Relaxed point defects in Tl3InO6 (Ibca)

Each is one defect in a periodic cell, named by the atoms that it adds and removes. Nearby atoms may have rearranged, and its site needn't be the most stable one. Unless it was free, the lattice is the bulk crystal's, which may come from another functional.

One O vacancy (In8O47Tl24, charge +2), loosely relaxed in r2SCAN:
79
Lattice="10.4582 0 0 0 -10.5013 0 0 0 -10.5158" pbc="T T T"
Tl 2.639 -5.544 -10.501
Tl 5.261 -7.874 -10.185
Tl 10.409 -2.562 -10.202
O 3.665 -9.312 -9.363
O 9.392 -8.919 -9.251
O 6.844 -6.466 -9.288
O 1.554 -3.991 -9.336
O 6.289 -3.7 -9.262
O 4.111 -1.573 -9.261
O 8.841 -1.184 -9.286
O 1.142 -6.783 -9.119
O 6.44 -9.368 -8.88
O 9.177 -4.077 -8.923
O 4.014 -6.401 -8.837
O 1.198 -1.117 -8.841
Tl 2.65 -7.968 -7.99
In 0.22 -5.179 -8.032
In 10.114 -10.493 -7.884
Tl 7.871 -7.875 -7.906
In 5.597 -5.253 -7.877
Tl 2.614 -2.655 -7.899
Tl 7.793 -2.587 -7.913
In 4.89 -0.018 -7.919
O 1.189 -9.219 -6.872
O 4.015 -4.155 -6.884
O 6.413 -1.119 -6.887
O 9.442 -6.422 -6.835
O 4.102 -8.924 -6.552
O 8.824 -9.327 -6.493
O 6.406 -6.804 -6.517
O 1.132 -3.972 -6.504
O 6.84 -4.019 -6.48
O 9.406 -1.598 -6.53
O 3.596 -1.228 -6.495
Tl 5.231 -2.614 -5.6
Tl 10.309 -8.01 -5.489
Tl 2.638 -10.17 -5.244
Tl 7.85 -5.558 -5.242
Tl 2.66 -4.858 -5.188
Tl 7.845 -0.373 -5.244
Tl 5.268 -7.892 -4.935
Tl 0.002 -2.663 -4.918
O 3.546 -6.485 -4.138
O 1.597 -1.228 -4.071
O 6.865 -9.275 -4.047
O 1.123 -8.945 -3.984
O 9.342 -6.795 -3.967
O 8.861 -4.039 -4.036
O 4.144 -3.674 -3.981
O 6.327 -1.554 -3.996
O 4.051 -9.341 -3.634
O 6.387 -6.38 -3.629
O 1.2 -4.119 -3.603
O 9.269 -1.136 -3.631
In 5.589 -10.495 -2.637
Tl 2.635 -7.887 -2.59
Tl 7.818 -7.859 -2.603
In 4.878 -5.23 -2.633
In 10.115 -5.241 -2.594
Tl 2.619 -2.595 -2.626
Tl 7.848 -2.613 -2.635
In 0.334 -0.003 -2.625
O 6.419 -4.102 -1.662
O 4.033 -1.109 -1.655
O 9.259 -9.359 -1.644
O 1.202 -6.378 -1.575
O 6.327 -8.942 -1.269
O 4.133 -6.781 -1.269
O 9.346 -3.685 -1.265
O 1.095 -1.539 -1.268
O 1.605 -9.277 -1.201
O 8.853 -6.467 -1.193
O 3.611 -4.016 -1.226
O 6.842 -1.214 -1.219
Tl 5.226 -2.607 -0.364
Tl 0.008 -7.873 -0.338
Tl 7.846 -10.153 -0.014
Tl 7.788 -4.903 -0.043
Tl 2.615 -0.36 -0.014

One Tl vacancy (In8O48Tl23, charge -3), loosely relaxed in r2SCAN:
79
Lattice="10.4582 0 0 0 -10.5013 0 0 0 -10.5158" pbc="T T T"
Tl 5.174 -7.814 -10.175
Tl 0.059 -2.684 -10.141
O 3.607 -9.297 -9.308
O 9.312 -9 -9.286
O 6.885 -6.456 -9.301
O 1.573 -4.005 -9.252
O 6.313 -3.693 -9.251
O 4.155 -1.547 -9.258
O 8.859 -1.256 -9.313
O 0.817 -7.015 -9.013
O 6.409 -9.348 -8.866
O 9.226 -4.142 -8.861
O 1.205 -1.075 -8.876
O 4.123 -6.479 -8.763
Tl 2.599 -7.814 -7.959
In 4.863 -10.471 -7.897
In 10.115 -10.484 -7.9
Tl 7.876 -7.86 -7.914
In 5.584 -5.277 -7.883
In 0.384 -5.249 -7.925
Tl 2.622 -2.665 -7.942
Tl 7.834 -2.621 -7.902
O 1.199 -9.371 -6.885
O 9.26 -6.349 -6.867
O 4.053 -4.114 -6.898
O 6.418 -1.108 -6.897
O 8.854 -9.265 -6.473
O 4.115 -8.945 -6.516
O 6.357 -6.821 -6.512
O 6.845 -4.015 -6.475
O 1.087 -3.682 -6.49
O 9.35 -1.537 -6.518
O 3.597 -1.23 -6.502
O 1.62 -6.448 -6.439
Tl 0.027 -7.852 -5.606
Tl 5.22 -2.609 -5.614
Tl 2.615 -10.158 -5.258
Tl 7.843 -5.588 -5.258
Tl 2.616 -4.885 -5.259
Tl 7.844 -0.313 -5.258
Tl 5.203 -7.854 -4.91
Tl 0.01 -2.609 -4.904
O 3.609 -6.45 -4.08
O 6.833 -9.267 -4.042
O 1.117 -8.942 -4
O 9.329 -6.819 -4.004
O 8.843 -4.015 -4.042
O 4.143 -3.681 -4.027
O 6.337 -1.538 -3.997
O 1.632 -1.229 -4.014
O 4.033 -9.373 -3.632
O 6.426 -6.35 -3.648
O 1.177 -4.115 -3.622
O 9.269 -1.108 -3.615
In 0.37 -10.47 -2.621
In 5.571 -10.486 -2.615
Tl 7.813 -7.86 -2.604
Tl 2.634 -7.813 -2.556
In 10.105 -5.275 -2.635
In 4.842 -5.248 -2.593
Tl 2.606 -2.665 -2.574
Tl 7.853 -2.621 -2.615
O 1.107 -6.476 -1.754
O 9.281 -9.347 -1.652
O 6.462 -4.142 -1.658
O 4.023 -1.076 -1.639
O 4.405 -7.005 -1.496
O 3.655 -4.004 -1.264
O 9.375 -3.693 -1.266
O 1.073 -1.547 -1.257
O 1.625 -9.296 -1.209
O 6.378 -9 -1.232
O 8.804 -6.456 -1.216
O 6.828 -1.256 -1.202
Tl 5.168 -2.684 -0.374
Tl 0.058 -7.811 -0.343
Tl 7.845 -10.181 -0.001
Tl 7.843 -4.892 -0.001
Tl 2.615 -0.334 0

One Tl vacancy (In8O48Tl23, charge -2, atomic moments summing to 0.9 μB), loosely relaxed in r2SCAN:
79
Lattice="10.4582 0 0 0 -10.5013 0 0 0 -10.5158" pbc="T T T"
Tl 5.186 -7.824 -10.137
Tl 0.06 -2.682 -10.145
O 3.613 -9.305 -9.304
O 9.313 -8.989 -9.293
O 6.886 -6.456 -9.293
O 1.583 -4.01 -9.252
O 6.317 -3.697 -9.252
O 4.15 -1.554 -9.263
O 8.852 -1.242 -9.312
O 0.833 -7.008 -9.029
O 6.418 -9.36 -8.867
O 9.232 -4.131 -8.864
O 1.203 -1.086 -8.881
O 4.124 -6.482 -8.757
Tl 2.593 -7.822 -7.959
In 4.863 -10.482 -7.894
In 10.116 -10.483 -7.906
Tl 7.879 -7.859 -7.907
In 0.379 -5.258 -7.931
In 5.586 -5.272 -7.876
Tl 2.622 -2.662 -7.936
Tl 7.838 -2.619 -7.901
O 1.199 -9.37 -6.89
O 9.264 -6.349 -6.868
O 4.051 -4.117 -6.887
O 6.419 -1.113 -6.897
O 8.851 -9.27 -6.481
O 4.116 -8.949 -6.514
O 6.362 -6.818 -6.508
O 6.845 -4.013 -6.473
O 1.088 -3.694 -6.498
O 9.352 -1.539 -6.523
O 3.599 -1.233 -6.502
O 1.62 -6.454 -6.444
Tl 0.02 -7.859 -5.61
Tl 5.224 -2.607 -5.614
Tl 2.613 -10.16 -5.262
Tl 7.849 -5.582 -5.26
Tl 2.613 -4.901 -5.262
Tl 7.844 -0.314 -5.26
Tl 5.213 -7.863 -4.916
Tl 0.006 -2.612 -4.913
O 3.621 -6.45 -4.066
O 6.834 -9.271 -4.032
O 1.11 -8.947 -4.004
O 9.332 -6.817 -4.006
O 8.844 -4.014 -4.041
O 4.132 -3.68 -4.019
O 6.335 -1.54 -3.993
O 1.628 -1.23 -4.02
O 4.025 -9.361 -3.619
O 6.426 -6.358 -3.643
O 1.183 -4.117 -3.624
O 9.271 -1.11 -3.619
In 0.368 -10.475 -2.622
In 5.562 -10.486 -2.618
Tl 7.825 -7.862 -2.611
Tl 2.618 -7.814 -2.577
In 10.101 -5.27 -2.638
In 4.873 -5.238 -2.618
Tl 2.597 -2.66 -2.586
Tl 7.861 -2.608 -2.615
O 1.104 -6.485 -1.752
O 6.459 -4.115 -1.656
O 9.273 -9.352 -1.644
O 4.022 -1.106 -1.642
O 4.367 -6.948 -1.438
O 3.66 -4.02 -1.28
O 9.372 -3.69 -1.265
O 1.085 -1.554 -1.262
O 1.625 -9.295 -1.215
O 6.336 -8.963 -1.234
O 8.811 -6.459 -1.218
O 6.827 -1.224 -1.208
Tl 5.179 -2.678 -0.361
Tl 0.054 -7.821 -0.333
Tl 7.839 -10.177 0
Tl 7.847 -4.898 0.001
Tl 2.613 -0.332 0.001

One In vacancy (In7O48Tl24, charge -3), relaxed in r2SCAN:
79
Lattice="10.4582 0 0 0 -10.5013 0 0 0 -10.5158" pbc="T T T"
Tl 7.829 -10.153 -10.495
Tl 2.645 -5.6 -10.485
Tl 7.858 -4.9 -10.512
Tl 2.65 -0.318 -10.476
Tl 5.232 -7.922 -10.135
Tl 0.032 -2.621 -10.147
O 3.311 -8.918 -9.708
O 3.978 -1.681 -9.374
O 9.445 -8.948 -9.253
O 1.084 -6.765 -9.258
O 6.872 -6.425 -9.308
O 1.626 -4.024 -9.282
O 8.868 -1.218 -9.308
O 6.354 -3.676 -9.248
O 6.523 -9.272 -8.973
O 4.066 -6.337 -8.864
O 9.274 -4.098 -8.86
O 1.196 -1.117 -8.854
Tl 2.662 -7.919 -7.894
Tl 7.848 -7.904 -7.903
In 0.364 -5.251 -7.885
In 5.624 -5.252 -7.886
Tl 2.664 -2.582 -7.875
Tl 7.846 -2.597 -7.869
In 10.124 -0.001 -7.885
O 1.197 -9.385 -6.917
O 9.272 -6.403 -6.912
O 4.066 -4.17 -6.907
O 6.521 -1.23 -6.798
O 8.865 -9.285 -6.464
O 6.354 -6.828 -6.523
O 1.622 -6.478 -6.486
O 6.87 -4.077 -6.462
O 1.086 -3.737 -6.512
O 9.442 -1.554 -6.518
O 3.977 -8.822 -6.397
O 3.316 -1.582 -6.068
Tl 0.031 -7.882 -5.622
Tl 5.233 -2.583 -5.639
Tl 2.649 -10.187 -5.294
Tl 7.857 -5.603 -5.26
Tl 2.644 -4.902 -5.285
Tl 7.826 -0.35 -5.278
Tl 5.206 -7.874 -4.918
Tl 0.042 -2.611 -4.912
O 6.846 -9.271 -4.068
O 1.095 -8.932 -4.017
O 9.357 -6.798 -3.999
O 3.592 -6.468 -4.019
O 8.862 -4.026 -4.036
O 4.161 -3.718 -4
O 1.55 -1.18 -3.968
O 6.314 -1.567 -3.937
O 4.038 -9.379 -3.576
O 6.415 -6.379 -3.622
O 1.209 -4.12 -3.614
O 9.228 -1.124 -3.617
Tl 2.638 -2.596 -2.655
Tl 2.638 -7.905 -2.6
Tl 7.832 -7.876 -2.629
In 4.863 -5.251 -2.628
In 10.118 -5.251 -2.628
Tl 7.832 -2.626 -2.628
In 0.322 -0.001 -2.627
In 5.594 -0.001 -2.628
O 4.038 -1.122 -1.679
O 9.23 -9.379 -1.639
O 1.209 -6.382 -1.64
O 6.417 -4.123 -1.635
O 1.551 -9.322 -1.285
O 6.317 -8.937 -1.317
O 4.161 -6.783 -1.256
O 9.36 -3.702 -1.257
O 8.862 -6.476 -1.221
O 3.593 -4.035 -1.237
O 1.097 -1.571 -1.236
O 6.847 -1.231 -1.187
Tl 0.043 -7.89 -0.343
Tl 5.208 -2.628 -0.338

One In vacancy (In7O48Tl24, charge -2, atomic moments summing to 0.9 μB), relaxed in r2SCAN:
79
Lattice="10.4582 0 0 0 -10.5013 0 0 0 -10.5158" pbc="T T T"
Tl 7.84 -10.169 -10.498
Tl 2.64 -5.598 -10.487
Tl 2.651 -0.325 -10.488
Tl 0.036 -2.629 -10.156
Tl 5.219 -7.926 -10.144
O 3.325 -8.936 -9.696
O 3.975 -1.688 -9.387
O 9.409 -8.949 -9.251
O 6.852 -6.472 -9.319
O 1.622 -4.028 -9.284
O 6.358 -3.71 -9.254
O 8.864 -1.223 -9.31
O 1.085 -6.777 -9.249
O 6.493 -9.307 -8.918
O 4.061 -6.35 -8.866
O 9.267 -4.115 -8.87
O 1.189 -1.118 -8.859
Tl 2.659 -7.921 -7.889
Tl 7.86 -7.886 -7.884
In 0.366 -5.251 -7.884
In 5.604 -5.255 -7.885
Tl 2.657 -2.58 -7.879
Tl 7.857 -2.611 -7.882
In 10.121 0.001 -7.882
O 1.19 -9.379 -6.909
O 9.269 -6.385 -6.898
O 4.058 -4.165 -6.913
O 6.507 -1.188 -6.853
O 8.862 -9.276 -6.459
O 6.361 -6.801 -6.519
O 1.622 -6.473 -6.483
O 6.853 -4.037 -6.455
O 1.086 -3.727 -6.518
O 9.417 -1.552 -6.518
O 3.98 -8.815 -6.389
O 3.337 -1.563 -6.09
Tl 0.037 -7.873 -5.609
Tl 5.224 -2.577 -5.642
Tl 2.654 -10.183 -5.287
Tl 7.855 -5.588 -5.252
Tl 2.642 -4.903 -5.285
Tl 7.835 -0.337 -5.274
Tl 5.209 -7.867 -4.91
Tl 0.043 -2.608 -4.918
O 6.849 -9.273 -4.043
O 1.101 -8.932 -4.005
O 9.364 -6.795 -3.993
O 3.593 -6.462 -4.012
O 8.864 -4.025 -4.043
O 4.161 -3.717 -4.007
O 6.326 -1.562 -3.977
O 1.554 -1.178 -3.977
O 4.046 -9.371 -3.569
O 6.42 -6.382 -3.619
O 1.211 -4.118 -3.619
O 9.23 -1.125 -3.617
Tl 2.638 -2.601 -2.661
Tl 2.634 -7.903 -2.601
Tl 7.845 -7.87 -2.626
In 4.865 -5.251 -2.629
In 10.127 -5.249 -2.626
Tl 7.84 -2.63 -2.632
In 0.326 -0.004 -2.627
In 5.595 0 -2.629
O 4.045 -1.129 -1.689
O 9.24 -9.372 -1.634
O 1.209 -6.388 -1.633
O 6.421 -4.12 -1.639
O 1.558 -9.327 -1.272
O 6.336 -8.941 -1.274
O 4.161 -6.79 -1.254
O 9.364 -3.703 -1.261
O 8.862 -6.473 -1.212
O 3.594 -4.041 -1.243
O 1.104 -1.57 -1.242
O 6.846 -1.227 -1.208
Tl 0.042 -7.89 -0.333
Tl 5.208 -2.638 -0.346
Tl 7.856 -4.913 -0.003

One interstitial O atom (In8O49Tl24, charge -2), loosely relaxed in r2SCAN:
81
Lattice="10.4582 0 0 0 -10.5013 0 0 0 -10.5158" pbc="T T T"
Tl 2.611 -0.348 -10.513
Tl 5.213 -7.845 -10.183
Tl 0.095 -2.755 -10.211
O 3.635 -9.275 -9.302
O 9.367 -8.954 -9.273
O 1.085 -6.815 -9.27
O 6.842 -6.454 -9.305
O 8.884 -1.245 -9.33
O 6.323 -3.673 -9.231
O 4.155 -1.525 -9.243
O 1.746 -4.078 -9.07
O 6.442 -9.355 -8.879
O 4.026 -6.358 -8.907
O 9.285 -4.153 -8.859
O 1.21 -1.153 -8.861
In 4.902 -10.488 -7.888
Tl 2.619 -7.859 -7.917
Tl 7.876 -7.85 -7.912
In 0.388 -5.246 -7.86
In 5.581 -5.247 -7.895
Tl 7.884 -2.629 -7.901
In 10.124 -0.015 -7.918
Tl 2.642 -2.605 -7.84
O 1.202 -9.376 -6.917
O 9.288 -6.379 -6.888
O 6.44 -1.134 -6.899
O 4.084 -4.133 -6.85
O 8.86 -9.259 -6.493
O 4.128 -8.947 -6.527
O 6.362 -6.797 -6.531
O 1.632 -6.49 -6.467
O 6.875 -4.026 -6.463
O 1.095 -3.665 -6.5
O 9.362 -1.531 -6.528
O 3.663 -1.222 -6.462
Tl 0.011 -7.861 -5.581
Tl 5.245 -2.651 -5.564
Tl 2.594 -10.218 -5.267
Tl 2.63 -4.913 -5.26
Tl 7.845 -0.303 -5.278
Tl 7.892 -5.566 -5.233
Tl 5.258 -7.879 -4.937
Tl 0.005 -2.62 -4.908
O 3.665 -6.49 -4.08
O 6.855 -9.261 -4.029
O 1.099 -9.001 -4.039
O 9.384 -6.763 -3.97
O 8.855 -4.003 -4.022
O 4.099 -3.682 -3.961
O 6.313 -1.508 -4.007
O 1.638 -1.273 -3.995
O 1.173 -4.19 -3.777
O 4.049 -9.393 -3.662
O 9.252 -1.094 -3.66
O 6.439 -6.376 -3.633
Tl 2.656 -7.928 -2.665
Tl 7.784 -2.596 -2.669
In 5.546 -10.489 -2.607
Tl 7.872 -7.833 -2.62
In 4.882 -5.254 -2.636
In 0.353 0 -2.641
In 10.184 -5.135 -2.48
Tl 2.436 -2.796 -2.444
O 1.166 -6.636 -1.791
O 9.25 -9.378 -1.659
O 6.416 -4.124 -1.685
O 3.991 -1.152 -1.649
O 6.332 -8.918 -1.261
O 4.113 -6.819 -1.284
O 1.659 -9.299 -1.221
O 8.869 -6.445 -1.181
O 3.789 -4.055 -1.163
O 9.077 -3.558 -1.237
O 1.027 -1.412 -1.22
O 6.788 -1.176 -1.214
O 1.099 -4.138 -1.108
Tl 0.03 -7.911 -0.378
Tl 5.233 -2.614 -0.352
Tl 2.502 -5.535 -0.108
Tl 7.857 -10.184 -0.008
Tl 7.811 -4.88 -0.013

One interstitial O atom (In8O49Tl24, charge -1, atomic moments summing to 0.9 μB), loosely relaxed in r2SCAN:
81
Lattice="10.4582 0 0 0 -10.5013 0 0 0 -10.5158" pbc="T T T"
Tl 2.62 -0.338 -10.514
Tl 5.223 -7.855 -10.175
Tl 0.078 -2.687 -10.148
O 3.634 -9.276 -9.3
O 9.367 -8.948 -9.269
O 1.089 -6.806 -9.269
O 6.849 -6.46 -9.303
O 8.876 -1.231 -9.316
O 6.333 -3.683 -9.245
O 4.151 -1.532 -9.243
O 1.719 -4.055 -9.129
O 6.44 -9.358 -8.876
O 4.032 -6.364 -8.891
O 9.287 -4.137 -8.87
O 1.218 -1.128 -8.852
In 4.9 -10.488 -7.882
Tl 2.622 -7.868 -7.906
Tl 7.871 -7.857 -7.902
In 0.38 -5.244 -7.863
In 5.588 -5.248 -7.892
Tl 7.865 -2.619 -7.896
In 10.12 -0.001 -7.904
Tl 2.643 -2.6 -7.84
O 1.203 -9.372 -6.908
O 9.285 -6.376 -6.891
O 4.081 -4.125 -6.865
O 6.436 -1.131 -6.893
O 8.859 -9.262 -6.486
O 4.129 -8.947 -6.522
O 6.356 -6.798 -6.526
O 1.63 -6.485 -6.477
O 6.872 -4.025 -6.468
O 1.101 -3.666 -6.523
O 9.358 -1.533 -6.528
O 3.658 -1.218 -6.456
Tl 0.015 -7.867 -5.59
Tl 5.244 -2.645 -5.569
Tl 2.6 -10.204 -5.26
Tl 2.642 -4.921 -5.276
Tl 7.844 -0.307 -5.272
Tl 7.878 -5.574 -5.244
Tl 5.255 -7.883 -4.93
Tl 0.001 -2.623 -4.926
O 3.661 -6.492 -4.071
O 6.85 -9.268 -4.028
O 1.106 -8.982 -4.023
O 9.373 -6.788 -3.984
O 8.847 -4.014 -4.016
O 4.108 -3.688 -3.965
O 6.319 -1.521 -4.004
O 1.618 -1.258 -4.007
O 1.179 -4.189 -3.79
O 4.05 -9.396 -3.647
O 6.441 -6.375 -3.623
O 9.254 -1.11 -3.649
Tl 2.666 -7.926 -2.651
Tl 7.797 -2.596 -2.664
Tl 7.859 -7.848 -2.618
In 4.883 -5.257 -2.637
In 10.158 -5.204 -2.576
In 0.349 0.001 -2.638
In 5.553 -0.001 -2.61
Tl 2.456 -2.754 -2.513
O 9.255 -9.371 -1.652
O 1.217 -6.565 -1.742
O 6.42 -4.116 -1.656
O 3.998 -1.164 -1.646
O 6.329 -8.934 -1.259
O 4.128 -6.81 -1.269
O 1.642 -9.295 -1.222
O 8.879 -6.443 -1.199
O 0.991 -4.14 -1.165
O 3.704 -4.06 -1.188
O 9.174 -3.579 -1.244
O 1.044 -1.446 -1.216
O 6.806 -1.197 -1.212
Tl 0.026 -7.902 -0.37
Tl 5.221 -2.622 -0.347
Tl 7.854 -10.176 -0.003
Tl 2.539 -5.558 -0.05
Tl 7.833 -4.896 -0.002

One interstitial Tl atom (In8O48Tl25, charge +3), loosely relaxed in r2SCAN:
81
Lattice="10.4582 0 0 0 -10.5013 0 0 0 -10.5158" pbc="T T T"
Tl 7.852 -10.127 -10.502
Tl 7.854 -4.94 -10.492
Tl 2.567 -0.31 -10.464
Tl 2.798 -5.725 -10.308
Tl 5.267 -7.937 -10.123
Tl 10.258 -2.443 -10.003
O 1.627 -4.038 -9.523
O 3.609 -9.308 -9.281
O 6.85 -6.491 -9.29
O 4.084 -1.576 -9.254
O 9.368 -8.935 -9.244
O 1.128 -6.833 -9.244
O 6.349 -3.718 -9.235
O 8.725 -1.147 -9.172
O 6.421 -9.401 -8.856
O 9.259 -4.1 -8.872
O 1.143 -1.128 -8.818
O 4.099 -6.495 -8.743
Tl 7.845 -7.892 -7.876
In 0.327 -5.285 -7.92
In 5.613 -5.283 -7.867
Tl 2.602 -2.655 -7.908
In 4.872 -0.02 -7.868
In 10.069 -10.469 -7.819
Tl 2.596 -7.947 -7.843
Tl 7.824 -2.653 -7.818
O 1.184 -9.389 -6.87
O 9.249 -6.379 -6.911
O 4.017 -4.153 -6.944
O 6.437 -1.119 -6.888
O 1.115 -3.733 -6.584
O 8.829 -9.298 -6.454
O 4.133 -8.966 -6.506
O 6.319 -6.844 -6.501
O 1.584 -6.504 -6.484
O 6.824 -4.061 -6.471
O 9.357 -1.588 -6.473
O 3.6 -1.246 -6.448
Tl 5.27 -2.629 -5.715
Tl 10.441 -7.896 -5.623
Tl 2.607 -10.119 -5.277
Tl 7.782 -5.642 -5.281
Tl 2.621 -4.974 -5.318
Tl 7.845 -0.352 -5.227
Tl 5.203 -7.891 -4.893
Tl 10.445 -2.674 -4.92
O 6.839 -9.293 -4.053
O 9.244 -6.932 -4.063
O 4.222 -3.773 -4.096
O 1.083 -8.945 -3.982
O 3.588 -6.457 -3.989
O 8.772 -4.083 -4.04
O 6.258 -1.576 -3.972
O 1.615 -1.211 -4.039
O 1.128 -4.164 -3.674
O 4.02 -9.389 -3.594
O 6.387 -6.411 -3.592
O 9.284 -1.173 -3.595
Tl 3.282 -2.149 -3.117
In 9.922 -5.421 -2.782
In 0.336 -10.49 -2.617
In 5.662 -10.44 -2.622
Tl 2.58 -7.862 -2.624
Tl 7.8 -7.915 -2.615
In 4.89 -5.283 -2.592
Tl 7.828 -2.633 -2.639
O 9.27 -9.357 -1.619
O 1.16 -6.202 -1.645
O 6.428 -4.11 -1.598
O 4.127 -1.006 -1.553
Tl 1.429 -3.777 -1.485
O 3.608 -3.952 -1.323
O 9.545 -3.701 -1.265
O 1.594 -9.247 -1.208
O 6.343 -8.94 -1.241
O 4.12 -6.798 -1.179
O 8.802 -6.473 -1.236
O 1.112 -1.555 -1.203
O 6.898 -1.228 -1.197
Tl 10.443 -7.84 -0.333
Tl 5.29 -2.594 -0.285

One interstitial In atom (In9O48Tl24, charge +3), loosely relaxed in r2SCAN:
81
Lattice="10.4582 0 0 0 -10.5013 0 0 0 -10.5158" pbc="T T T"
Tl 7.849 -10.124 -10.515
Tl 7.86 -4.946 -10.494
Tl 2.594 -0.337 -10.496
Tl 2.836 -5.735 -10.297
Tl 5.28 -7.943 -10.13
Tl 10.225 -2.404 -10.023
O 1.586 -4.017 -9.595
O 3.61 -9.305 -9.293
O 6.854 -6.493 -9.294
O 4.086 -1.584 -9.259
O 9.37 -8.929 -9.241
O 1.144 -6.819 -9.243
O 6.351 -3.717 -9.244
O 8.714 -1.135 -9.166
O 6.429 -9.407 -8.86
O 9.255 -4.087 -8.872
O 1.138 -1.109 -8.857
O 4.113 -6.499 -8.743
Tl 7.832 -7.9 -7.866
In 0.321 -5.277 -7.921
In 5.615 -5.268 -7.864
Tl 2.579 -2.64 -7.92
In 4.87 -0.02 -7.877
In 10.069 -10.462 -7.818
Tl 2.596 -7.949 -7.843
Tl 7.815 -2.656 -7.809
O 4.001 -4.132 -6.961
O 1.186 -9.389 -6.866
O 9.249 -6.377 -6.914
O 6.425 -1.119 -6.886
O 1.108 -3.731 -6.563
O 4.143 -8.962 -6.509
O 6.314 -6.836 -6.507
O 1.593 -6.486 -6.488
O 6.809 -4.053 -6.454
O 9.36 -1.581 -6.484
O 3.58 -1.235 -6.465
O 8.832 -9.286 -6.443
Tl 5.238 -2.609 -5.699
Tl 10.453 -7.891 -5.624
Tl 2.63 -10.105 -5.266
Tl 7.789 -5.635 -5.286
Tl 2.621 -4.958 -5.299
Tl 7.842 -0.352 -5.232
Tl 5.212 -7.887 -4.893
Tl 10.456 -2.653 -4.908
O 6.839 -9.292 -4.053
O 9.26 -6.919 -4.064
O 8.816 -4.074 -4.056
O 4.203 -3.756 -4.084
O 1.599 -1.179 -4.073
O 1.102 -8.918 -3.968
O 3.585 -6.466 -3.996
O 6.284 -1.586 -3.985
O 4.029 -9.388 -3.585
O 6.4 -6.395 -3.595
O 9.278 -1.169 -3.588
O 1.194 -4.077 -3.536
Tl 3.119 -2.237 -3.046
In 9.945 -5.417 -2.796
In 0.344 -10.496 -2.625
In 5.657 -10.473 -2.636
Tl 2.603 -7.867 -2.6
Tl 7.804 -7.916 -2.62
In 4.876 -5.27 -2.608
Tl 7.836 -2.65 -2.646
O 9.28 -9.357 -1.623
O 1.182 -6.138 -1.601
O 6.42 -4.118 -1.604
O 4.125 -1.055 -1.583
In 1.368 -3.862 -1.364
O 6.341 -8.958 -1.251
O 3.514 -3.974 -1.319
O 9.579 -3.719 -1.258
O 1.174 -1.676 -1.267
O 1.587 -9.273 -1.204
O 4.146 -6.806 -1.198
O 8.822 -6.478 -1.245
O 6.907 -1.242 -1.205
Tl 10.447 -7.839 -0.323
Tl 5.275 -2.609 -0.303

O in place of one Tl atom (In8O49Tl23, charge +1, atomic moments summing to 1.8 μB), loosely relaxed in r2SCAN:
80
Lattice="10.4582 0 0 0 -10.5013 0 0 0 -10.5158" pbc="T T T"
Tl 7.806 -10.195 -10.485
Tl 2.651 -5.553 -10.484
Tl 5.23 -7.874 -10.118
Tl 0.001 -2.627 -10.129
O 3.573 -9.262 -9.316
O 9.373 -8.954 -9.302
O 1.084 -6.799 -9.301
O 6.881 -6.484 -9.325
O 1.61 -4.027 -9.281
O 6.33 -3.71 -9.281
O 4.126 -1.533 -9.282
O 8.847 -1.225 -9.287
O 6.424 -9.358 -8.871
O 4.037 -6.392 -8.873
O 9.272 -4.128 -8.892
O 1.188 -1.118 -8.889
In 4.873 -10.495 -7.91
In 10.107 -10.49 -7.865
Tl 2.541 -7.875 -7.869
Tl 7.923 -7.868 -7.873
In 0.346 -5.269 -7.856
In 5.587 -5.252 -7.911
Tl 2.626 -2.623 -7.906
Tl 7.832 -2.628 -7.906
O 1.278 -9.49 -6.929
O 9.165 -6.262 -6.936
O 4.046 -4.121 -6.923
O 6.416 -1.119 -6.919
O 8.802 -9.37 -6.537
O 4.127 -8.948 -6.541
O 6.319 -6.809 -6.546
O 1.667 -6.389 -6.539
O 6.824 -4 -6.494
O 1.109 -3.659 -6.508
O 9.347 -1.585 -6.507
O 3.633 -1.246 -6.496
Tl 5.229 -2.623 -5.644
Tl 2.606 -10.166 -5.334
Tl 7.854 -5.589 -5.341
Tl 2.639 -4.929 -5.293
Tl 7.821 -0.321 -5.286
Tl 5.226 -7.874 -4.961
Tl -0.001 -2.626 -4.927
O 0.011 -7.866 -4.794
O 6.798 -9.281 -4.028
O 0.803 -8.674 -4.009
O 9.664 -7.068 -4.009
O 3.66 -6.471 -4.024
O 8.906 -4.214 -4.013
O 4.117 -3.687 -4.022
O 6.339 -1.562 -4.021
O 1.551 -1.033 -4.01
O 3.959 -9.372 -3.663
O 6.502 -6.379 -3.663
O 1.233 -4.03 -3.617
O 9.224 -1.218 -3.615
In 4.901 -5.224 -2.651
Tl 7.819 -2.679 -2.655
Tl 2.639 -2.572 -2.654
In 5.555 -0.025 -2.651
Tl 7.723 -7.9 -2.552
In 10.213 -5.165 -2.555
In 0.246 -0.085 -2.552
Tl 2.736 -7.849 -2.548
O 9.21 -9.378 -1.655
O 1.249 -6.369 -1.651
O 6.449 -4.135 -1.665
O 4.009 -1.113 -1.663
O 1.588 -9.293 -1.355
O 8.872 -6.459 -1.358
O 6.258 -8.983 -1.249
O 4.2 -6.766 -1.246
O 3.635 -4.012 -1.225
O 9.363 -3.677 -1.246
O 1.096 -1.574 -1.242
O 6.823 -1.235 -1.227
Tl 0 -7.874 -0.387
Tl 5.228 -2.623 -0.347
Tl 7.863 -4.932 -0.007
Tl 2.596 -0.316 -0.005
